Relaxed structures: Pm-3m RuAl(100) on F-43m ScPdSb(100)

9 cells of RuAl(100) on 4 of ScPdSb(100), with [001] along [01-1]; the film is strained by +0.1% and +0.1% in the plane and +0.1% along its normal. The learned potential PET-MAD placed the film on the substrate, for up to three pairs of terminations. DFT then relaxed up to 6 Å on each side of the interface, with the rest of the substrate held and the rest of the film rigid, and the same atoms of each slab alone.

The interface (36 Al, 28 Pd, 36 Ru, 28 Sb and 28 Sc atoms), relaxed in r2SCAN+rVV10:
156
Lattice="0 8.949 0 -8.949 0 0 0 0 46.08" pbc="T T F"
Pd -2.234 4.467 6.737
Pd -6.708 8.941 6.737
Sb -6.71 2.369 7.848
Sb -2.235 6.844 7.848
Sb -2.237 2.095 7.852
Sb -6.711 6.57 7.852
Sc -4.403 0 8.008
Sc -0.071 0.001 8.005
Sc -8.877 4.475 8.008
Sc -4.545 4.475 8.005
Pd -8.948 2.236 9.535
Pd -4.475 2.236 9.535
Pd -4.473 6.71 9.535
Pd 0 6.711 9.535
Sc -6.711 2.242 11.071
Sc -2.236 2.235 11.071
Sb -4.474 4.473 11.102
Sb -0.002 4.473 11.103
Sc -6.711 6.709 11.071
Sc -2.237 6.716 11.071
Sb -8.948 8.948 11.102
Sb -4.476 8.948 11.103
Pd -6.712 0 12.657
Pd -2.237 0 12.657
Pd -6.712 4.475 12.657
Pd -2.237 4.475 12.657
Sc -4.475 0 14.239
Sc 0 0 14.239
Sb -6.712 2.237 14.239
Sb -2.237 2.237 14.239
Sc -4.475 4.475 14.239
Sc 0 4.475 14.239
Sb -6.712 6.712 14.239
Sb -2.237 6.712 14.239
Pd -4.475 2.237 15.822
Pd 0 2.237 15.822
Pd -4.475 6.712 15.822
Pd 0 6.712 15.822
Sb -4.475 0 17.403
Sb 0 0 17.403
Sc -6.712 2.237 17.403
Sc -2.237 2.237 17.403
Sb -4.475 4.475 17.403
Sb 0 4.475 17.403
Sc -6.712 6.712 17.403
Sc -2.237 6.712 17.403
Pd -6.712 0 18.985
Pd -2.237 0 18.985
Pd -6.712 4.475 18.985
Pd -2.237 4.475 18.985
Sc -4.475 0 20.567
Sc 0 0 20.567
Sb -6.712 2.237 20.567
Sb -2.237 2.237 20.567
Sc -4.475 4.475 20.567
Sc 0 4.475 20.567
Sb -6.712 6.712 20.567
Sb -2.237 6.712 20.567
Pd -4.475 2.237 22.149
Pd 0 2.237 22.149
Pd -4.475 6.712 22.149
Pd 0 6.712 22.149
Sc -2.234 2.239 23.612
Sb 0 0.002 23.689
Sc -2.253 6.53 23.68
Sb -4.569 8.943 23.717
Sc -6.698 2.36 23.782
Sb -8.923 4.492 23.815
Sb -4.483 4.482 23.792
Sc -6.702 6.767 23.8
Pd -2.257 8.687 25.013
Pd -6.8 0.175 25.269
Pd -2.311 4.431 25.494
Pd -6.602 4.628 25.494
Sb -2.751 1.854 26.336
Sb -7.207 2.322 26.949
Sc -8.842 5.097 26.922
Sb -2.135 6.807 26.897
Sb -6.938 7.134 26.982
Pd -4.568 5.97 27.119
Sc -0.369 0.19 27.179
Sc -4.632 0.028 27.415
Pd -0.947 2.987 27.592
Sc -4.563 3.409 27.629
Ru -2.854 1.57 29.047
Ru -2.607 4.707 28.988
Ru -8.758 7.319 29.006
Ru -5.905 1.585 29.19
Ru -6.144 4.709 29.159
Ru -3.053 7.445 29.195
Ru -8.606 1.633 29.308
Ru -5.71 7.426 29.264
Ru -8.601 4.383 29.376
Al -1.336 0.019 30.475
Al -4.294 3.102 30.543
Al -4.317 0.143 30.622
Al -1.431 3.015 30.632
Al -4.3 5.911 30.701
Al -1.324 6.054 30.668
Al -7.28 8.909 30.665
Al -7.306 6.135 30.828
Al -7.184 2.991 30.874
Ru -8.823 1.498 32.108
Ru -2.828 1.546 32.096
Ru -8.806 4.527 32.148
Ru -2.8 4.527 32.117
Ru -8.83 7.545 32.147
Ru -2.816 7.548 32.097
Ru -5.74 1.531 32.174
Ru -5.784 4.539 32.165
Ru -5.768 7.548 32.173
Al -7.295 0.063 33.63
Al -1.353 0.066 33.637
Al -7.305 3.025 33.634
Al -4.287 3.048 33.63
Al -1.332 3.025 33.623
Al -7.295 6.04 33.634
Al -4.283 6.035 33.626
Al -1.345 6.035 33.626
Al -4.277 0.053 33.655
Ru -8.783 1.551 35.12
Ru -5.8 1.551 35.12
Ru -2.817 1.551 35.12
Ru -8.783 4.534 35.12
Ru -5.8 4.534 35.12
Ru -2.817 4.534 35.12
Ru -8.783 7.517 35.12
Ru -5.8 7.517 35.12
Ru -2.817 7.517 35.12
Al -7.29 0.06 36.567
Al -4.307 0.06 36.567
Al -1.324 0.06 36.567
Al -7.29 3.043 36.567
Al -4.307 3.043 36.567
Al -1.324 3.043 36.567
Al -7.29 6.026 36.567
Al -4.307 6.026 36.567
Al -1.324 6.026 36.567
Ru -8.782 1.55 38.125
Ru -5.799 1.55 38.125
Ru -2.816 1.55 38.125
Ru -8.782 4.533 38.125
Ru -5.799 4.533 38.125
Ru -2.816 4.533 38.125
Ru -8.782 7.516 38.125
Ru -5.799 7.516 38.125
Ru -2.816 7.516 38.125
Al -7.29 0.061 39.387
Al -4.308 0.061 39.387
Al -1.325 0.061 39.387
Al -7.29 3.044 39.387
Al -4.308 3.044 39.387
Al -1.325 3.044 39.387
Al -7.29 6.027 39.387
Al -4.308 6.027 39.387
Al -1.325 6.027 39.387

The strained slab of Pm-3m RuAl(100) alone (36 Al and 36 Ru atoms), relaxed in r2SCAN+rVV10:
72
Lattice="0 8.949 0 -8.949 0 0 0 0 24" pbc="T T F"
Ru -8.53 4.585 6.945
Ru -0.223 7.519 6.927
Ru -5.435 7.641 6.944
Ru -5.956 1.421 6.968
Ru -8.72 1.528 6.987
Ru -2.746 1.726 6.983
Ru -3.024 4.352 6.977
Ru -5.864 4.575 7.005
Ru -2.823 7.536 7.048
Al -7.277 6.163 8.345
Al -4.255 0.199 8.438
Al -1.342 0.171 8.434
Al -7.286 3.015 8.434
Al -4.444 2.978 8.414
Al -1.226 3.093 8.368
Al -1.367 5.886 8.355
Al -4.317 5.98 8.438
Al -7.35 8.932 8.377
Ru -8.849 7.51 9.829
Ru -5.773 7.548 9.839
Ru -2.812 7.52 9.831
Ru -5.843 1.531 9.899
Ru -8.774 1.558 9.887
Ru -2.806 1.616 9.886
Ru -2.84 4.493 9.852
Ru -8.75 4.564 9.851
Ru -5.836 4.555 9.869
Al -4.31 6.033 11.344
Al -1.344 6.015 11.343
Al -7.301 6.066 11.343
Al -7.319 0.035 11.351
Al -4.295 0.071 11.351
Al -1.338 0.07 11.356
Al -7.304 3.059 11.372
Al -4.343 3.053 11.362
Al -1.303 3.069 11.358
Ru -8.792 1.561 12.822
Ru -5.809 1.561 12.822
Ru -2.826 1.561 12.822
Ru -8.792 4.544 12.822
Ru -5.809 4.544 12.822
Ru -2.826 4.544 12.822
Ru -8.792 7.527 12.822
Ru -5.809 7.527 12.822
Ru -2.826 7.527 12.822
Al -7.3 0.07 14.269
Al -4.317 0.07 14.269
Al -1.334 0.07 14.269
Al -7.3 3.053 14.269
Al -4.317 3.053 14.269
Al -1.334 3.053 14.269
Al -7.3 6.036 14.269
Al -4.317 6.036 14.269
Al -1.334 6.036 14.269
Ru -8.792 1.56 15.827
Ru -5.809 1.56 15.827
Ru -2.826 1.56 15.827
Ru -8.792 4.543 15.827
Ru -5.809 4.543 15.827
Ru -2.826 4.543 15.827
Ru -8.792 7.526 15.827
Ru -5.809 7.526 15.827
Ru -2.826 7.526 15.827
Al -7.3 0.071 17.088
Al -4.317 0.071 17.088
Al -1.334 0.071 17.088
Al -7.3 3.054 17.088
Al -4.317 3.054 17.088
Al -1.334 3.054 17.088
Al -7.3 6.037 17.088
Al -4.317 6.037 17.088
Al -1.334 6.037 17.088
